Relaxed structures: Fm-3m Ag(111) on I-42d AgAlTe2(110)

15 cells of Ag(111) on 2 of AgAlTe2(110), with [1-32] along [1-11]; the film is strained by +2.3% and −2.6% in the plane and +0.3% along its normal. The learned potential PET-MAD placed the film on the substrate, for up to three pairs of terminations. DFT then relaxed up to 6 Å on each side of the interface, with the rest of the substrate held and the rest of the film rigid, and the same atoms of each slab alone.

The interface (Ag93Al18Te36), relaxed in r2SCAN+rVV10:
147
Lattice="7.5008 0 0 3.2092 14.3747 0 0 0 44.8" pbc="T T F"
Te 7.702 2.845 7.248
Te 5.556 10.032 7.248
Te 2.62 6.29 7.895
Te 7.975 13.478 7.895
Ag 7.16 0.499 8.516
Al 2.142 3.804 8.51
Ag 5.014 7.686 8.516
Al 7.497 10.992 8.51
Ag 6.844 3.458 9.797
Ag 4.699 10.646 9.797
Te 3.977 2.705 9.985
Te 9.332 9.892 9.985
Al 3.734 0.082 10.073
Al 9.089 7.269 10.073
Te 6.652 6.293 10.22
Te 4.506 13.481 10.22
Te 2.865 6.362 12.209
Te 8.22 13.549 12.209
Al 0 0 12.3
Ag 2.677 3.594 12.3
Al 5.355 7.187 12.3
Ag 8.033 10.781 12.3
Te 7.579 2.622 12.39
Te 5.434 9.81 12.39
Te 6.507 6.216 14.449
Te 4.361 13.403 14.449
Ag 3.75 0 14.54
Al 6.428 3.594 14.54
Ag 1.605 7.187 14.54
Al 4.282 10.781 14.54
Te 3.938 2.768 14.631
Te 9.293 9.956 14.631
Te 7.688 2.768 16.69
Te 5.542 9.956 16.69
Ag 0 0 16.781
Al 2.677 3.594 16.781
Ag 5.355 7.187 16.781
Al 8.033 10.781 16.781
Te 2.756 6.216 16.872
Te 8.111 13.403 16.872
Te 3.829 2.622 18.931
Te 9.184 9.81 18.931
Al 3.75 0 19.022
Ag 6.428 3.594 19.022
Al 1.605 7.187 19.022
Ag 4.282 10.781 19.022
Te 6.615 6.362 19.113
Te 4.469 13.549 19.113
Te 2.89 6.333 21.126
Te 8.239 13.505 21.132
Te 7.589 2.609 21.33
Ag 2.694 3.563 21.295
Al 5.355 7.223 21.254
Ag 8.07 10.726 21.318
Al 3.217 14.36 21.282
Te 5.44 9.843 21.355
Ag 3.677 0.041 23.33
Ag 9.055 7.297 23.31
Al 6.379 3.611 23.423
Te 6.501 6.235 23.396
Al 4.292 10.799 23.52
Te 4.308 13.438 23.494
Te 3.929 2.762 23.638
Te 9.318 9.998 23.683
Te 7.736 2.893 25.554
Te 5.662 9.875 25.579
Te 2.642 6.243 25.653
Ag 7.396 0.095 25.824
Ag 5.37 6.943 25.832
Te 7.937 13.467 25.75
Al 2.863 3.619 25.913
Al 8.237 10.767 25.984
Ag 6.376 3.507 28.046
Ag 2.802 10.19 27.999
Ag 6.197 14.012 28.015
Ag 5.737 0.63 28.131
Ag 3.666 2.544 28.112
Ag 4.338 5.403 28.064
Ag 7.003 6.389 28.113
Ag 0.982 1.525 28.151
Ag 1.583 4.468 28.201
Ag 2.201 7.341 28.159
Ag 4.925 8.297 28.206
Ag 7.672 9.244 28.155
Ag 5.515 11.161 28.151
Ag 3.517 13.064 28.192
Ag 8.308 12.085 28.281
Ag 4.064 0.92 30.454
Ag 6.766 1.888 30.468
Ag 1.988 2.836 30.511
Ag 4.718 3.805 30.458
Ag 7.418 4.747 30.477
Ag 2.64 5.716 30.512
Ag 5.345 6.661 30.485
Ag 8.058 7.625 30.502
Ag 3.262 8.597 30.474
Ag 5.991 9.553 30.512
Ag 8.699 10.499 30.536
Ag 3.893 11.442 30.477
Ag 6.609 12.424 30.494
Ag 9.344 13.393 30.544
Ag 4.573 14.35 30.483
Ag 7.179 0.273 32.854
Ag 2.392 1.231 32.854
Ag 5.106 2.19 32.854
Ag 7.821 3.148 32.854
Ag 3.034 4.106 32.854
Ag 5.748 5.064 32.854
Ag 8.463 6.023 32.854
Ag 3.676 6.981 32.854
Ag 6.39 7.94 32.854
Ag 9.104 8.898 32.854
Ag 4.318 9.856 32.854
Ag 7.032 10.814 32.854
Ag 9.746 11.773 32.854
Ag 4.96 12.731 32.854
Ag 7.674 13.689 32.854
Ag 5.523 0.583 35.2
Ag 0.737 1.541 35.2
Ag 3.451 2.499 35.2
Ag 6.165 3.458 35.2
Ag 1.378 4.416 35.2
Ag 4.093 5.374 35.2
Ag 6.807 6.333 35.2
Ag 2.02 7.291 35.2
Ag 4.734 8.249 35.2
Ag 7.449 9.208 35.2
Ag 2.662 10.166 35.2
Ag 5.376 11.124 35.2
Ag 8.091 12.083 35.2
Ag 3.304 13.041 35.2
Ag 6.018 13.999 35.2
Ag 3.874 0.889 37.568
Ag 6.588 1.848 37.568
Ag 1.801 2.806 37.568
Ag 4.515 3.764 37.568
Ag 7.23 4.723 37.568
Ag 2.443 5.681 37.568
Ag 5.157 6.639 37.568
Ag 7.872 7.598 37.568
Ag 3.085 8.556 37.568
Ag 5.799 9.514 37.568
Ag 8.513 10.472 37.568
Ag 3.727 11.431 37.568
Ag 6.441 12.389 37.568
Ag 9.155 13.347 37.568
Ag 4.369 14.306 37.568

The strained slab of Fm-3m Ag(111) alone (Ag75), relaxed in r2SCAN+rVV10:
75
Lattice="7.5008 0 0 3.2092 14.3747 0 0 0 23.04" pbc="T T F"
Ag 5.716 0.617 6.809
Ag 0.929 1.576 6.809
Ag 3.643 2.534 6.809
Ag 6.359 3.492 6.808
Ag 1.571 4.451 6.809
Ag 4.286 5.408 6.808
Ag 7 6.368 6.808
Ag 2.214 7.326 6.807
Ag 4.928 8.284 6.809
Ag 7.642 9.242 6.808
Ag 2.856 10.201 6.809
Ag 5.57 11.16 6.806
Ag 8.284 12.118 6.808
Ag 3.496 13.077 6.808
Ag 6.211 14.035 6.81
Ag 4.068 0.926 9.174
Ag 6.782 1.885 9.172
Ag 1.996 2.843 9.173
Ag 4.71 3.801 9.172
Ag 7.424 4.759 9.174
Ag 2.638 5.718 9.173
Ag 5.352 6.676 9.174
Ag 8.066 7.634 9.172
Ag 3.279 8.592 9.173
Ag 5.995 9.551 9.172
Ag 8.708 10.509 9.173
Ag 3.921 11.467 9.173
Ag 6.635 12.425 9.173
Ag 9.35 13.384 9.173
Ag 4.562 14.343 9.174
Ag 7.195 0.277 11.52
Ag 2.409 1.236 11.52
Ag 5.123 2.194 11.52
Ag 7.837 3.152 11.52
Ag 3.051 4.11 11.52
Ag 5.765 5.069 11.52
Ag 8.479 6.027 11.52
Ag 3.692 6.985 11.52
Ag 6.407 7.944 11.52
Ag 9.121 8.902 11.52
Ag 4.334 9.86 11.52
Ag 7.048 10.819 11.52
Ag 9.763 11.777 11.52
Ag 4.976 12.735 11.52
Ag 7.69 13.694 11.52
Ag 5.54 0.587 13.866
Ag 0.753 1.545 13.866
Ag 3.467 2.504 13.866
Ag 6.181 3.462 13.866
Ag 1.395 4.42 13.866
Ag 4.109 5.379 13.866
Ag 6.823 6.337 13.866
Ag 2.037 7.295 13.866
Ag 4.751 8.254 13.866
Ag 7.465 9.212 13.866
Ag 2.679 10.17 13.866
Ag 5.393 11.129 13.866
Ag 8.107 12.087 13.866
Ag 3.32 13.045 13.866
Ag 6.035 14.003 13.866
Ag 3.89 0.893 16.234
Ag 6.604 1.852 16.234
Ag 1.818 2.81 16.234
Ag 4.532 3.768 16.234
Ag 7.246 4.727 16.234
Ag 2.459 5.685 16.234
Ag 5.174 6.643 16.234
Ag 7.888 7.602 16.234
Ag 3.101 8.56 16.234
Ag 5.816 9.518 16.234
Ag 8.53 10.477 16.234
Ag 3.743 11.435 16.234
Ag 6.457 12.393 16.234
Ag 9.172 13.352 16.234
Ag 4.385 14.31 16.234
